Relaxed structures from a DFT study of interstitial C at the Σ5 (310)[001] symmetric tilt grain boundary in fluorite CoSi2

They can include metastable forms and reference structures, such as a clean host or a free molecule. Learned potentials proposed many of the starting structures, and made any amorphous part.

A periodic cell (CCo58Si116), relaxed in r2SCAN with the first 30 atoms held:
175
Lattice="10.6311 0 0 0 8.4046 0 0 0 24.8159" pbc="T T T"
Co 2.725 0.786 0.029
Si 3.656 7.072 0.006
Co 8.019 0.847 0.064
Si 0.061 6.964 0.959
Si 1.296 2.67 1.147
Si 9.299 2.707 1.142
Si 6.72 2.503 1.173
Si 3.938 2.69 1.153
Co 5.468 6.508 1.215
Co 7.831 4.404 1.833
Si 4.041 0.046 1.969
Si 6.635 0.032 1.978
Si 9.235 0.237 1.963
Si 1.421 0.259 1.953
Co 2.629 4.325 1.968
Co 8.079 4.057 22.852
Si 1.355 8.123 22.975
Si 9.35 8.109 22.986
Si 1.401 2.174 23.518
Si 9.254 2.189 23.509
Co 5.449 6.568 23.541
Si 6.733 2.352 23.583
Si 3.936 2.537 23.591
Co 0.077 6.292 23.7
Co 10.608 3.738 24.37
Si 6.377 4.64 24.621
Co 4.04 4.792 24.641
Si 8.87 5.306 24.746
Si 1.798 5.151 24.792
Si 7.248 7.15 24.793
Co 5.319 1.774 2.718
Co 10.611 1.852 2.801
Si 1.363 5.994 2.809
Si 9.265 5.994 2.773
Si 3.983 5.961 2.871
Si 6.685 6.007 2.998
Si 9.242 3.529 3.61
Co 2.665 7.714 3.626
Si 1.35 3.502 3.658
Si 3.994 3.469 3.662
Si 6.625 3.474 3.652
Co 8.008 7.723 3.663
Co 10.608 5.185 4.434
Si 1.33 0.986 4.479
Si 4.015 0.972 4.493
Si 6.635 0.973 4.499
Si 9.316 0.999 4.5
Co 5.32 5.14 4.554
Co 2.68 2.638 5.335
Co 7.964 2.656 5.316
Si 1.335 6.853 5.302
Si 4 6.858 5.321
Si 9.312 6.866 5.33
Si 6.654 6.862 5.362
Co 0.01 0.139 6.148
Si 1.34 4.347 6.121
Si 9.303 4.343 6.145
Co 5.332 0.135 6.199
Si 4.005 4.294 6.207
Si 6.659 4.32 6.217
Si 1.336 1.819 7.001
Si 3.986 1.798 7.045
Si 9.311 1.833 7.017
Co 2.677 6 6.989
Co 7.989 6.025 7.015
Si 6.685 1.799 7.058
Co 0.032 3.536 7.819
Si 1.365 7.69 7.76
Si 4.011 7.658 7.843
Si 9.297 7.722 7.8
Co 5.348 3.472 7.923
Si 6.651 7.682 7.895
Si 9.392 5.275 8.65
Co 2.611 0.913 8.729
Si 3.967 5.144 8.675
Si 6.729 5.141 8.694
Si 1.318 5.252 8.661
Co 8.027 0.943 8.778
Si 1.347 2.672 9.491
Si 3.918 2.665 9.496
Si 9.369 2.652 9.491
Co 0.045 7.12 9.529
Si 6.761 2.745 9.619
Co 5.324 6.741 9.625
Si 4.029 0.075 10.239
Co 8.221 4.397 10.348
Si 6.691 0.004 10.375
Co 2.581 4.377 10.401
Si 1.351 0.319 10.637
Si 9.341 0.317 10.619
Co 5.291 1.728 11.058
Si 1.377 6.219 11.083
Si 9.283 6.252 11.084
Si 6.733 5.87 11.175
Si 3.886 6.07 11.209
Co 0.047 2.14 11.342
Si 4.397 3.712 11.851
Co 0.008 4.73 12.031
Co 6.636 3.585 12.198
Si 1.782 3.287 12.322
Si 8.882 3.261 12.333
Si 3.554 1.098 12.376
Si 7.055 1.304 12.383
Co 7.975 7.615 12.433
Co 2.581 7.569 12.494
C 3.449 2.815 13.208
Si 10.625 1.515 13.422
Co 5.251 1.759 13.6
Si 6.695 5.704 13.555
Si 1.268 5.812 13.588
Si 9.301 5.813 13.569
Si 3.846 5.891 13.61
Co 2.538 4.115 14.391
Co 8.031 4.078 14.353
Si 1.375 8.218 14.39
Si 9.198 8.223 14.367
Si 4.005 8.303 14.436
Si 6.597 8.33 14.369
Co 5.313 6.587 15.134
Si 1.286 2.424 15.318
Si 9.258 2.424 15.272
Si 3.896 2.457 15.299
Si 6.646 2.46 15.255
Co 10.591 6.642 15.254
Co 2.642 0.716 16.063
Co 7.938 0.711 16.053
Si 1.284 4.946 16.111
Si 3.952 4.934 16.07
Si 6.646 4.927 16.061
Si 9.272 4.926 16.079
Co 10.593 3.234 16.942
Co 5.286 3.268 16.901
Si 1.322 7.438 16.929
Si 3.995 7.438 16.92
Si 6.604 7.435 16.896
Si 9.265 7.446 16.937
Si 6.614 1.565 17.746
Si 1.314 1.546 17.765
Si 9.267 1.546 17.758
Si 3.986 1.554 17.763
Co 2.665 5.769 17.762
Co 7.93 5.769 17.756
Si 1.338 4.068 18.582
Si 3.976 4.079 18.614
Si 6.614 4.082 18.599
Si 9.248 4.073 18.581
Co 5.309 8.273 18.611
Co 10.62 8.277 18.589
Co 2.657 2.375 19.433
Co 7.939 2.391 19.441
Si 1.326 6.594 19.445
Si 9.287 6.592 19.431
Si 3.983 6.593 19.476
Si 6.642 6.602 19.474
Si 9.284 0.711 20.234
Co 10.604 4.883 20.233
Si 1.351 0.678 20.253
Si 4 0.723 20.305
Si 6.623 0.719 20.292
Co 5.304 4.898 20.328
Si 1.271 3.164 21.068
Si 9.318 3.175 21.089
Si 3.919 3.25 21.113
Si 6.677 3.252 21.126
Co 2.665 7.448 21.178
Co 8.016 7.473 21.165
Si 1.319 5.749 21.857
Si 6.725 5.711 21.898
Si 9.321 5.735 21.921
Co 10.627 1.367 21.962
Co 5.308 1.63 22.041
Si 3.955 5.667 22.056
Co 2.454 4.041 22.778
Si 4.026 8.318 22.786
Si 6.652 8.323 22.758

A slab (CCo58Si116, net moment 1.1 μB), relaxed in r2SCAN with the first 30 atoms held:
175
Lattice="10.6311 0 0 0 8.4046 0 0 0 37.41" pbc="T T F"
Co 8.067 4.074 16.045
Si 1.344 8.139 16.164
Si 9.346 8.125 16.172
Si 1.404 2.187 16.713
Si 9.239 2.201 16.705
Co 5.44 6.574 16.734
Si 6.723 2.365 16.77
Si 3.931 2.54 16.78
Co 0.066 6.302 16.896
Co 10.599 3.744 17.556
Si 6.369 4.648 17.812
Co 4.032 4.795 17.834
Si 8.862 5.316 17.937
Co 2.718 0.79 18.036
Si 1.79 5.16 17.973
Si 3.649 7.077 18.015
Si 7.239 7.159 17.986
Co 8.003 0.861 18.071
Si 0.05 6.97 18.975
Si 9.291 2.719 19.149
Si 6.713 2.516 19.182
Si 1.285 2.681 19.154
Si 3.923 2.696 19.159
Co 5.461 6.512 19.225
Co 7.825 4.416 19.842
Si 6.624 0.042 19.986
Si 4.031 0.055 19.976
Si 9.226 0.244 19.969
Si 1.411 0.268 19.961
Co 2.617 4.339 19.97
Si 10.625 1.449 6.503
Co 5.287 1.533 6.809
Si 9.37 5.75 6.824
Si 1.227 5.724 6.862
Si 3.936 5.68 6.881
Co 2.613 4.083 7.546
Co 7.978 4.099 7.561
Si 1.393 8.196 7.587
Si 9.22 8.179 7.566
Si 3.965 8.306 7.597
Si 6.634 8.348 7.654
Co 5.323 6.604 8.299
Si 1.301 2.383 8.418
Si 3.968 2.435 8.399
Si 6.643 2.421 8.401
Si 9.284 2.429 8.397
Co -0.001 6.636 8.54
Si 3.979 4.898 9.248
Si 6.645 4.931 9.204
Si 9.268 4.924 9.246
Co 2.662 0.712 9.265
Co 7.988 0.727 9.275
Si 1.341 4.91 9.271
Co 5.308 3.253 10.104
Co 10.616 3.25 10.077
Si 4.024 7.426 10.056
Si 6.633 7.428 10.064
Si 1.349 7.46 10.143
Si 9.289 7.467 10.154
Si 1.318 1.561 10.93
Si 3.994 1.557 10.922
Si 6.642 1.575 10.928
Si 9.314 1.562 10.945
Co 2.695 5.77 10.935
Co 7.941 5.765 10.936
Si 1.345 4.071 11.759
Si 3.99 4.077 11.795
Si 6.628 4.087 11.775
Si 9.278 4.07 11.752
Co 0.015 8.284 11.821
Co 5.321 8.269 11.762
Co 2.665 2.381 12.606
Co 7.961 2.401 12.62
Si 1.354 6.592 12.634
Si 9.294 6.599 12.62
Si 3.992 6.599 12.668
Si 6.652 6.604 12.656
Si 9.287 0.722 13.434
Co 10.615 4.896 13.412
Si 1.37 0.692 13.461
Si 4.014 0.725 13.472
Si 6.625 0.729 13.463
Co 5.31 4.905 13.507
Si 1.278 3.176 14.248
Si 9.322 3.198 14.279
Si 3.928 3.255 14.292
Si 6.683 3.259 14.304
Co 8.012 7.484 14.347
Co 2.679 7.458 14.373
Si 6.72 5.722 15.085
Si 9.321 5.746 15.105
Si 1.323 5.762 15.054
Co 10.624 1.396 15.156
Co 5.31 1.634 15.222
Si 3.96 5.67 15.24
Si 6.65 8.329 15.946
Co 2.46 4.046 15.96
Si 4.025 8.332 15.982
Co 5.304 1.787 20.726
Co 10.595 1.866 20.807
Si 1.342 6.003 20.832
Si 9.251 6.01 20.797
Si 3.961 5.982 20.88
Si 6.671 6.019 21.013
Si 9.227 3.546 21.624
Co 2.646 7.725 21.647
Si 1.319 3.53 21.66
Si 3.979 3.49 21.663
Si 6.601 3.498 21.66
Co 7.989 7.737 21.683
Si 1.306 1.001 22.489
Si 3.986 0.997 22.504
Si 6.613 0.992 22.512
Si 9.288 1.024 22.503
Co 10.585 5.201 22.468
Co 5.29 5.167 22.566
Co 2.646 2.678 23.323
Co 7.939 2.688 23.325
Si 1.317 6.868 23.341
Si 3.958 6.873 23.361
Si 6.624 6.887 23.383
Si 9.278 6.874 23.366
Co 5.296 0.157 24.204
Co 10.607 0.157 24.154
Si 3.95 4.34 24.205
Si 6.629 4.345 24.224
Si 1.3 4.365 24.171
Si 9.285 4.356 24.188
Si 1.292 1.847 24.967
Si 9.279 1.848 25.01
Si 3.977 1.855 25.02
Si 6.619 1.853 25.048
Co 2.641 6.019 25.068
Co 7.941 6.032 25.051
Si 1.329 7.744 25.808
Si 9.25 7.749 25.826
Co 0.003 3.514 25.888
Co 5.287 3.562 25.911
Si 3.965 7.724 25.887
Si 6.594 7.703 25.922
Co 2.597 1.028 26.661
Co 7.956 1.001 26.719
Si 9.29 5.197 26.696
Si 1.307 5.203 26.754
Si 3.898 5.18 26.78
Si 6.672 5.188 26.764
Co 10.615 6.953 27.427
Si 9.32 2.642 27.541
Si 3.917 2.692 27.5
Si 1.296 2.678 27.585
Si 6.652 2.718 27.589
Co 5.242 6.821 27.656
Si 1.243 0.21 28.342
Si 3.894 0.189 28.336
Si 6.655 0.105 28.384
Si 9.246 0.16 28.455
Co 8.105 4.343 28.454
Co 2.542 4.367 28.634
Co 5.262 1.759 29.058
Si 9.378 6.14 29.069
Si 1.227 6.173 29.216
Si 3.778 6.21 29.247
Co 10.592 1.847 29.312
Si 6.464 5.793 29.259
Si 4.301 3.645 29.885
Co 2.556 7.891 30.023
Si 8.719 2.847 30.119
Co 10.563 4.317 30.086
Co 7.855 7.487 30.098
Si 1.797 2.835 30.174
Co 6.505 3.599 30.233
Si 6.872 1.204 30.738
Si 3.654 1.305 30.883
Si 8.163 5.164 30.905
C 5.288 2.182 31.001

A slab (CCo58Si116, net moment 0.4 μB), relaxed in r2SCAN with the first 30 atoms held:
175
Lattice="10.6311 0 0 0 8.4046 0 0 0 37.41" pbc="T T F"
Co 8.067 4.074 16.045
Si 1.344 8.139 16.164
Si 9.346 8.125 16.172
Si 1.404 2.187 16.713
Si 9.239 2.201 16.705
Co 5.44 6.574 16.734
Si 6.723 2.365 16.77
Si 3.931 2.54 16.78
Co 0.066 6.302 16.896
Co 10.599 3.744 17.556
Si 6.369 4.648 17.812
Co 4.032 4.795 17.834
Si 8.862 5.316 17.937
Co 2.718 0.79 18.036
Si 1.79 5.16 17.973
Si 3.649 7.077 18.015
Si 7.239 7.159 17.986
Co 8.003 0.861 18.071
Si 0.05 6.97 18.975
Si 9.291 2.719 19.149
Si 6.713 2.516 19.182
Si 1.285 2.681 19.154
Si 3.923 2.696 19.159
Co 5.461 6.512 19.225
Co 7.825 4.416 19.842
Si 6.624 0.042 19.986
Si 4.031 0.055 19.976
Si 9.226 0.244 19.969
Si 1.411 0.268 19.961
Co 2.617 4.339 19.97
Si 10.623 1.451 6.503
Co 5.287 1.533 6.809
Si 9.371 5.75 6.824
Si 1.227 5.724 6.862
Si 3.935 5.68 6.882
Co 2.613 4.083 7.545
Co 7.977 4.1 7.561
Si 1.392 8.197 7.587
Si 9.22 8.179 7.566
Si 3.965 8.306 7.597
Si 6.633 8.349 7.654
Co 5.323 6.604 8.299
Si 1.301 2.383 8.418
Si 3.968 2.435 8.399
Si 6.642 2.421 8.401
Si 9.284 2.43 8.398
Co -0.001 6.637 8.54
Si 3.979 4.898 9.248
Si 6.645 4.932 9.205
Si 9.268 4.924 9.246
Co 2.662 0.712 9.265
Co 7.988 0.727 9.275
Si 1.341 4.91 9.271
Co 5.308 3.253 10.104
Co 10.616 3.251 10.077
Si 4.024 7.426 10.056
Si 6.633 7.428 10.064
Si 1.349 7.46 10.143
Si 9.289 7.467 10.154
Si 1.318 1.562 10.93
Si 3.994 1.557 10.922
Si 6.642 1.575 10.928
Si 9.313 1.562 10.945
Co 2.695 5.77 10.935
Co 7.941 5.765 10.936
Si 1.345 4.071 11.759
Si 3.99 4.077 11.795
Si 6.628 4.087 11.775
Si 9.277 4.071 11.752
Co 0.015 8.284 11.82
Co 5.321 8.269 11.762
Co 2.665 2.381 12.606
Co 7.961 2.401 12.62
Si 1.354 6.593 12.634
Si 9.294 6.599 12.62
Si 3.992 6.599 12.668
Si 6.652 6.604 12.656
Si 9.287 0.722 13.433
Co 10.615 4.896 13.412
Si 1.37 0.692 13.461
Si 4.013 0.725 13.472
Si 6.625 0.729 13.463
Co 5.31 4.905 13.506
Si 1.278 3.176 14.248
Si 9.322 3.198 14.279
Si 3.928 3.255 14.291
Si 6.682 3.259 14.304
Co 8.011 7.484 14.347
Co 2.678 7.458 14.373
Si 6.72 5.722 15.085
Si 9.32 5.747 15.105
Si 1.323 5.762 15.054
Co 10.624 1.396 15.156
Co 5.31 1.634 15.223
Si 3.96 5.67 15.24
Si 6.65 8.329 15.946
Co 2.46 4.046 15.96
Si 4.025 8.331 15.982
Co 5.304 1.787 20.725
Co 10.596 1.866 20.807
Si 1.345 6.004 20.829
Si 9.249 6.01 20.797
Si 3.965 5.98 20.884
Si 6.67 6.017 21.016
Si 9.228 3.544 21.625
Co 2.646 7.728 21.644
Si 1.323 3.529 21.665
Si 3.979 3.489 21.668
Si 6.601 3.496 21.661
Co 7.991 7.738 21.68
Si 1.311 1.008 22.491
Si 3.985 0.996 22.502
Si 6.614 0.993 22.509
Si 9.289 1.026 22.509
Co 10.588 5.204 22.465
Co 5.293 5.16 22.573
Co 2.652 2.675 23.33
Co 7.934 2.689 23.325
Si 1.315 6.87 23.336
Si 3.963 6.872 23.352
Si 6.627 6.886 23.379
Si 9.284 6.881 23.365
Co 5.295 0.156 24.199
Co 10.616 0.164 24.158
Si 3.967 4.33 24.234
Si 6.616 4.337 24.245
Si 1.301 4.362 24.167
Si 9.28 4.357 24.172
Si 6.618 1.847 25.04
Si 9.269 1.843 25.015
Si 1.308 1.851 24.993
Si 3.979 1.852 25.034
Co 2.644 6.023 25.047
Co 7.944 6.03 25.04
Si 1.348 7.751 25.796
Si 9.242 7.756 25.819
Co 10.612 3.52 25.873
Si 3.973 7.717 25.881
Si 6.601 7.702 25.906
Co 5.299 3.524 25.963
Co 2.634 1.028 26.7
Co 7.929 1.003 26.726
Si 1.298 5.229 26.716
Si 9.3 5.223 26.686
Si 3.908 5.18 26.765
Si 6.684 5.181 26.756
Co 10.624 7.005 27.442
Si 9.304 2.648 27.544
Si 1.283 2.69 27.531
Si 3.939 2.679 27.582
Si 6.644 2.706 27.647
Co 5.268 6.815 27.621
Si 1.263 0.218 28.314
Si 3.981 0.161 28.346
Si 6.623 0.109 28.396
Si 9.239 0.2 28.45
Co 2.538 4.349 28.512
Co 8.118 4.377 28.451
Si 9.392 6.173 29.05
Si 6.546 5.908 29.239
Si 1.267 6.152 29.174
Co 5.264 1.777 29.291
Si 3.823 6.139 29.261
Co 10.613 1.848 29.354
Si 4.218 3.658 29.964
Co 2.534 7.858 29.978
C 1.645 1.117 30.144
Si 8.776 2.925 30.128
Co 10.553 4.382 30.078
Co 7.905 7.563 30.074
Si 1.755 3.028 30.197
Co 6.575 3.63 30.213
Si 7.01 1.193 30.627
Si 3.481 1.351 30.743
Si 8.242 5.254 30.929

A slab (CCo58Si116, net moment 1.5 μB), relaxed in r2SCAN with the first 30 atoms held:
175
Lattice="10.6311 0 0 0 8.4046 0 0 0 37.41" pbc="T T F"
Co 8.067 4.074 16.045
Si 1.344 8.139 16.164
Si 9.346 8.125 16.172
Si 1.404 2.187 16.713
Si 9.239 2.201 16.705
Co 5.44 6.574 16.734
Si 6.723 2.365 16.77
Si 3.931 2.54 16.78
Co 0.066 6.302 16.896
Co 10.599 3.744 17.556
Si 6.369 4.648 17.812
Co 4.032 4.795 17.834
Si 8.862 5.316 17.937
Co 2.718 0.79 18.036
Si 1.79 5.16 17.973
Si 3.649 7.077 18.015
Si 7.239 7.159 17.986
Co 8.003 0.861 18.071
Si 0.05 6.97 18.975
Si 9.291 2.719 19.149
Si 6.713 2.516 19.182
Si 1.285 2.681 19.154
Si 3.923 2.696 19.159
Co 5.461 6.512 19.225
Co 7.825 4.416 19.842
Si 6.624 0.042 19.986
Si 4.031 0.055 19.976
Si 9.226 0.244 19.969
Si 1.411 0.268 19.961
Co 2.617 4.339 19.97
Si 10.566 1.577 6.487
C 2.514 7.289 6.628
Co 5.262 1.49 6.812
Si 9.343 5.785 6.827
Si 1.3 5.798 6.87
Si 3.768 5.864 6.884
Co 2.6 4.068 7.554
Co 7.983 4.092 7.561
Si 9.223 8.213 7.55
Si 3.9 8.255 7.593
Si 1.293 8.28 7.701
Si 6.621 8.317 7.653
Co 5.331 6.581 8.322
Si 1.309 2.383 8.431
Si 3.949 2.407 8.4
Si 6.645 2.399 8.386
Si 9.278 2.419 8.406
Co 10.59 6.645 8.529
Si 3.972 4.885 9.242
Si 6.664 4.918 9.213
Si 9.267 4.905 9.244
Co 2.651 0.713 9.312
Co 7.984 0.71 9.278
Si 1.321 4.915 9.275
Co 5.311 3.242 10.082
Co 10.618 3.241 10.086
Si 4.024 7.421 10.062
Si 6.634 7.413 10.069
Si 1.331 7.442 10.155
Si 9.278 7.462 10.175
Si 4.006 1.56 10.937
Si 6.638 1.563 10.927
Si 9.309 1.555 10.944
Co 2.689 5.762 10.924
Co 7.952 5.752 10.947
Si 1.309 1.561 10.959
Si 1.347 4.067 11.759
Si 3.995 4.072 11.781
Si 6.623 4.082 11.767
Si 9.279 4.062 11.76
Co 0.006 8.285 11.825
Co 5.324 8.263 11.768
Co 2.67 2.383 12.617
Co 7.956 2.397 12.616
Si 1.351 6.59 12.636
Si 9.294 6.596 12.628
Si 3.991 6.592 12.659
Si 6.652 6.594 12.655
Si 9.285 0.719 13.445
Co 10.619 4.893 13.415
Si 1.368 0.691 13.464
Si 4.014 0.721 13.476
Si 6.627 0.726 13.468
Co 5.308 4.896 13.502
Si 1.278 3.173 14.253
Si 9.319 3.195 14.277
Si 3.928 3.254 14.298
Si 6.684 3.256 14.304
Co 8.008 7.478 14.349
Co 2.68 7.453 14.369
Si 6.714 5.718 15.083
Si 9.32 5.743 15.107
Si 1.323 5.762 15.055
Co 10.625 1.396 15.159
Co 5.31 1.633 15.223
Si 3.965 5.669 15.239
Si 6.65 8.328 15.947
Co 2.46 4.048 15.961
Si 4.025 8.328 15.981
Co 5.304 1.787 20.725
Co 10.595 1.866 20.807
Si 1.343 6.004 20.831
Si 9.252 6.01 20.798
Si 3.96 5.981 20.881
Si 6.673 6.018 21.014
Si 9.229 3.545 21.624
Co 2.646 7.728 21.643
Si 1.321 3.53 21.663
Si 3.979 3.489 21.664
Si 6.601 3.497 21.659
Co 7.99 7.737 21.681
Si 1.31 1.005 22.491
Si 3.985 0.998 22.503
Si 6.614 0.993 22.511
Si 9.291 1.024 22.508
Co 10.588 5.203 22.468
Co 5.29 5.163 22.565
Co 2.651 2.677 23.327
Co 7.937 2.69 23.322
Si 1.319 6.87 23.339
Si 3.961 6.874 23.354
Si 6.624 6.886 23.379
Si 9.28 6.878 23.367
Co 5.294 0.155 24.202
Co 10.617 0.159 24.159
Si 3.959 4.335 24.22
Si 6.621 4.341 24.232
Si 1.303 4.363 24.171
Si 9.282 4.356 24.18
Si 1.31 1.843 24.989
Si 9.273 1.843 25.01
Si 3.982 1.857 25.026
Si 6.615 1.854 25.036
Co 7.934 6.031 25.048
Co 2.648 6.025 25.055
Si 1.358 7.763 25.808
Si 9.239 7.757 25.817
Co 5.295 3.548 25.936
Co 10.623 3.508 25.879
Si 3.974 7.72 25.892
Si 6.587 7.698 25.916
Co 2.644 1.032 26.689
Co 7.926 0.999 26.707
Si 1.308 5.205 26.722
Si 9.295 5.204 26.677
Si 3.903 5.183 26.776
Si 6.67 5.194 26.771
Co 10.626 6.972 27.404
Si 9.303 2.638 27.535
Si 1.286 2.66 27.563
Si 3.955 2.695 27.564
Si 6.651 2.716 27.61
Co 5.243 6.834 27.667
Si 1.266 0.211 28.345
Si 6.637 0.119 28.397
Si 3.933 0.202 28.386
Si 9.239 0.172 28.419
Co 8.12 4.362 28.449
Co 2.524 4.35 28.565
Si 9.393 6.151 29.03
Si 1.229 6.143 29.167
Co 5.306 1.803 29.27
Co 10.579 1.845 29.3
Si 6.542 5.894 29.252
Si 3.791 6.162 29.254
Si 4.199 3.628 29.945
Co 10.581 4.327 30.049
Co 2.518 7.828 30.049
Si 8.759 2.901 30.141
Co 7.923 7.539 30.075
Si 1.772 2.871 30.152
Co 6.561 3.64 30.226
Si 6.989 1.156 30.645
Si 3.639 1.241 30.692
Si 8.255 5.232 30.916

A slab (CCo58Si116, net moment 0.9 μB), relaxed in r2SCAN with the first 30 atoms held:
175
Lattice="10.6311 0 0 0 8.4046 0 0 0 37.41" pbc="T T F"
Co 8.067 4.074 16.045
Si 1.344 8.139 16.164
Si 9.346 8.125 16.172
Si 1.404 2.187 16.713
Si 9.239 2.201 16.705
Co 5.44 6.574 16.734
Si 6.723 2.365 16.77
Si 3.931 2.54 16.78
Co 0.066 6.302 16.896
Co 10.599 3.744 17.556
Si 6.369 4.648 17.812
Co 4.032 4.795 17.834
Si 8.862 5.316 17.937
Co 2.718 0.79 18.036
Si 1.79 5.16 17.973
Si 3.649 7.077 18.015
Si 7.239 7.159 17.986
Co 8.003 0.861 18.071
Si 0.05 6.97 18.975
Si 9.291 2.719 19.149
Si 6.713 2.516 19.182
Si 1.285 2.681 19.154
Si 3.923 2.696 19.159
Co 5.461 6.512 19.225
Co 7.825 4.416 19.842
Si 6.624 0.042 19.986
Si 4.031 0.055 19.976
Si 9.226 0.244 19.969
Si 1.411 0.268 19.961
Co 2.617 4.339 19.97
Si 0.006 1.418 6.484
C 6.714 2.938 6.676
Co 5.47 1.691 6.788
Si 9.333 5.71 6.843
Si 1.204 5.698 6.853
Si 3.882 5.76 6.893
Co 7.908 3.978 7.432
Co 2.614 4.096 7.543
Si 3.981 8.373 7.545
Si 1.418 8.189 7.583
Si 9.203 8.181 7.562
Si 6.649 8.353 7.623
Co 5.304 6.648 8.31
Si 1.305 2.385 8.404
Si 3.985 2.442 8.369
Si 9.309 2.396 8.38
Co 10.624 6.634 8.519
Si 6.653 2.386 8.564
Si 6.641 4.954 9.147
Si 3.988 4.909 9.236
Si 9.268 4.915 9.234
Co 2.671 0.734 9.264
Co 7.989 0.73 9.289
Si 1.337 4.906 9.269
Co 10.608 3.242 10.065
Co 5.321 3.266 10.108
Si 4.018 7.448 10.052
Si 6.622 7.436 10.069
Si 1.355 7.463 10.126
Si 9.291 7.458 10.15
Si 1.318 1.562 10.923
Si 3.998 1.569 10.924
Co 2.694 5.77 10.926
Co 7.93 5.751 10.912
Si 6.641 1.562 10.978
Si 9.315 1.559 10.956
Si 1.342 4.071 11.747
Si 9.274 4.064 11.745
Si 3.986 4.081 11.796
Si 6.629 4.085 11.789
Co 0.018 8.277 11.811
Co 5.314 8.271 11.776
Co 2.659 2.382 12.605
Co 7.963 2.399 12.638
Si 1.356 6.593 12.63
Si 6.649 6.599 12.646
Si 9.288 6.593 12.605
Si 3.987 6.6 12.662
Si 9.296 0.718 13.433
Co 10.613 4.896 13.4
Si 1.364 0.69 13.456
Si 4.006 0.726 13.476
Si 6.623 0.724 13.475
Co 5.306 4.907 13.514
Si 1.275 3.177 14.247
Si 9.326 3.199 14.282
Si 3.924 3.255 14.292
Si 6.68 3.262 14.309
Co 8.013 7.479 14.338
Co 2.674 7.456 14.373
Si 1.315 5.759 15.047
Si 6.722 5.724 15.085
Si 9.324 5.744 15.1
Co 10.626 1.397 15.158
Co 5.309 1.634 15.223
Si 3.954 5.673 15.241
Si 6.652 8.327 15.943
Co 2.458 4.048 15.96
Si 4.023 8.329 15.981
Co 5.304 1.787 20.725
Co 10.595 1.866 20.807
Si 1.343 6.004 20.832
Si 9.252 6.011 20.798
Si 3.96 5.981 20.881
Si 6.673 6.018 21.014
Si 9.229 3.546 21.624
Co 2.646 7.728 21.644
Si 1.321 3.53 21.664
Si 3.979 3.489 21.665
Si 6.601 3.497 21.659
Co 7.99 7.737 21.681
Si 1.31 1.005 22.491
Si 3.985 0.997 22.503
Si 6.614 0.993 22.511
Si 9.291 1.024 22.508
Co 10.588 5.203 22.469
Co 5.29 5.163 22.565
Co 2.651 2.676 23.328
Co 7.937 2.689 23.323
Si 1.319 6.87 23.339
Si 3.961 6.873 23.354
Si 6.623 6.886 23.379
Si 9.28 6.878 23.367
Co 5.294 0.154 24.202
Co 10.617 0.159 24.159
Si 3.959 4.335 24.22
Si 6.621 4.341 24.232
Si 1.303 4.363 24.171
Si 9.281 4.356 24.18
Si 1.31 1.843 24.989
Si 9.273 1.843 25.01
Si 3.982 1.857 25.027
Si 6.615 1.854 25.036
Co 7.934 6.031 25.047
Co 2.648 6.024 25.055
Si 1.357 7.762 25.808
Si 9.239 7.757 25.817
Co 5.294 3.547 25.937
Co 10.622 3.508 25.879
Si 3.973 7.72 25.892
Si 6.587 7.698 25.916
Co 2.644 1.032 26.689
Co 7.926 0.999 26.708
Si 1.308 5.205 26.722
Si 9.295 5.204 26.677
Si 3.903 5.182 26.776
Si 6.67 5.193 26.771
Co 10.626 6.972 27.405
Si 9.303 2.638 27.535
Si 1.286 2.66 27.563
Si 3.955 2.694 27.564
Si 6.65 2.716 27.612
Co 5.243 6.834 27.667
Si 1.266 0.211 28.346
Si 6.637 0.118 28.397
Si 3.932 0.201 28.386
Si 9.239 0.172 28.42
Co 8.121 4.362 28.447
Co 2.523 4.35 28.565
Si 9.393 6.151 29.03
Si 1.229 6.142 29.167
Co 5.305 1.801 29.271
Co 10.579 1.846 29.3
Si 6.544 5.894 29.251
Si 3.79 6.161 29.255
Si 4.199 3.628 29.944
Co 10.581 4.327 30.049
Co 2.516 7.827 30.05
Si 8.759 2.903 30.141
Co 7.923 7.54 30.076
Si 1.772 2.872 30.152
Co 6.561 3.64 30.223
Si 6.992 1.158 30.643
Si 3.636 1.241 30.692
Si 8.254 5.233 30.917
